Relaxed structures from a DFT study of Ta in place of Hf paired with N in place of O at the 180° domain wall on (010) in polar orthorhombic (Pca21) Hf0.5Zr0.5O2

They can include metastable forms and reference structures, such as a clean host or a free molecule. Learned potentials proposed many of the starting structures, and made any amorphous part.

The defect with the wall at one place (Hf27NO111TaZr28), relaxed in r2SCAN+rVV10:
168
Lattice="5.0629 5.2509 0 -5.0629 5.2509 0 0.001 0.0001 35.2089" pbc="T T T"
O -1.215 1.372 0.217
O -3.763 6.506 0.219
O 1.3 6.506 0.219
O -1.215 6.623 0.217
Hf 0.078 2.803 1.153
Zr -2.455 5.074 1.158
Zr 2.608 5.074 1.158
Hf 0.078 8.054 1.153
O -3.109 3.27 2.106
O 1.954 3.27 2.106
O -0.568 4.555 2.135
O -0.568 9.806 2.135
O -0.554 1.928 2.876
O -3.098 5.899 2.9
O 1.965 5.899 2.9
O -0.554 7.179 2.876
Zr -2.428 7.704 3.849
Zr 2.635 7.704 3.849
Hf 0.104 0.168 3.856
Hf 0.104 5.419 3.856
O -1.153 3.852 4.82
O -3.7 4.014 4.818
O 1.363 4.014 4.818
O -1.153 9.103 4.82
O -1.155 1.225 5.225
O -1.155 6.476 5.224
O -3.701 6.641 5.227
O 1.362 6.641 5.227
Hf 0.101 2.789 6.191
Zr -2.429 5.079 6.197
Zr 2.633 5.08 6.198
Hf 0.101 8.04 6.191
O -3.124 3.287 7.168
O 1.939 3.287 7.166
O -0.581 4.532 7.193
O -0.582 9.782 7.194
O -0.579 1.906 7.89
O -3.122 5.913 7.915
O 1.943 5.911 7.917
O -0.578 7.156 7.889
Hf 0.107 0.162 8.892
Hf 0.107 5.41 8.893
Zr -2.423 7.705 8.884
Zr 2.639 7.706 8.887
O -1.146 3.841 9.864
O -3.693 4.022 9.863
O 1.37 4.017 9.865
O -1.145 9.093 9.866
O -1.145 1.216 10.262
O -1.147 6.468 10.256
O -3.692 6.646 10.258
O 1.369 6.645 10.26
Hf 0.11 2.783 11.233
Zr -2.425 5.084 11.241
Zr 2.642 5.076 11.239
Hf 0.108 8.037 11.23
O -3.123 3.288 12.206
O 1.94 3.286 12.216
O -0.583 4.525 12.23
O -0.584 9.773 12.25
O -0.576 1.901 12.935
O 1.949 5.911 12.948
O -0.582 7.15 12.92
O -3.124 5.917 12.955
Hf 0.11 0.157 13.945
Hf 0.113 5.406 13.92
Zr -2.406 7.711 13.936
Zr 2.651 7.712 13.915
O -1.145 3.847 14.902
O -3.679 4.03 14.898
O 1.362 4.015 14.905
O -1.114 9.072 14.949
O -1.131 1.225 15.329
O -1.132 6.448 15.292
O -3.681 6.643 15.303
O 1.371 6.661 15.258
Hf 0.119 2.794 16.256
Zr -2.425 5.08 16.28
Zr 2.614 5.111 16.311
Hf 0.138 8.004 16.273
O -3.108 3.305 17.218
O 1.957 3.253 17.227
O -0.612 4.492 17.294
O -0.497 9.809 17.352
O -0.673 7.154 17.936
O -0.481 1.879 18.022
O -3.212 5.878 18.026
N 1.93 5.935 17.991
Hf 0.132 5.444 18.933
Zr 2.612 7.659 18.92
Ta 0.071 0.171 18.968
Zr -2.468 7.708 18.959
O 1.34 4.004 19.942
O -3.766 4.066 19.885
O -1.158 9.15 19.881
O -1.186 3.832 19.971
O -1.125 1.174 20.298
O -1.173 6.518 20.34
O -3.743 6.616 20.322
O 1.36 6.667 20.399
Hf 0.085 2.811 21.295
Zr -2.427 5.082 21.288
Zr 2.604 5.086 21.307
Hf 0.075 8.061 21.301
O -3.126 3.299 22.244
O 1.959 3.274 22.241
O -0.562 4.565 22.288
O -0.588 9.809 22.275
O -0.599 1.93 23
O -3.122 5.908 23.035
O -0.573 7.192 23.025
O 1.945 5.899 23.056
Hf 0.066 0.184 23.992
Hf 0.067 5.436 24.008
Zr -2.464 7.702 23.993
Zr 2.591 7.709 23.986
O 1.291 3.883 24.928
O -1.227 4.002 24.934
O 3.839 4.005 24.934
O 1.289 9.139 24.928
O -1.197 1.264 25.372
O 1.317 1.377 25.372
O -1.199 6.512 25.382
O 1.32 6.633 25.38
Hf 0.026 2.808 26.311
Zr -2.505 5.078 26.318
Zr 2.562 5.081 26.316
Hf 0.027 8.062 26.313
O -1.85 3.275 27.264
O -4.39 4.563 27.292
O 0.672 4.564 27.288
O -1.851 8.527 27.263
O 0.663 1.935 28.035
O 0.661 7.188 28.038
O -1.857 5.903 28.062
O 3.208 5.904 28.059
Hf 0.011 0.177 29.017
Hf 0.011 5.427 29.014
Zr -2.52 7.708 29.008
Zr 2.542 7.708 29.009
O 1.27 3.864 29.97
O -1.246 4.014 29.969
O 3.817 4.014 29.969
O 1.27 9.115 29.971
O -1.246 1.389 30.389
O -3.792 6.49 30.387
O 1.271 6.489 30.387
O -1.246 6.639 30.39
Hf 0.013 2.8 31.345
Hf 0.013 8.051 31.345
Zr -2.518 5.082 31.352
Zr 2.544 5.081 31.352
O -1.852 3.276 32.298
O 0.667 4.558 32.323
O -1.852 8.527 32.298
O 0.667 9.809 32.323
O 0.679 1.934 33.068
O -1.842 5.897 33.096
O 3.221 5.897 33.096
O 0.679 7.185 33.068
Hf 0.036 0.179 34.049
Hf 0.036 5.43 34.05
Zr -2.494 7.7 34.043
Zr 2.569 7.701 34.043
O -1.186 3.88 34.98
O -3.733 3.999 34.983
O 1.33 3.999 34.983
O -1.186 9.131 34.98
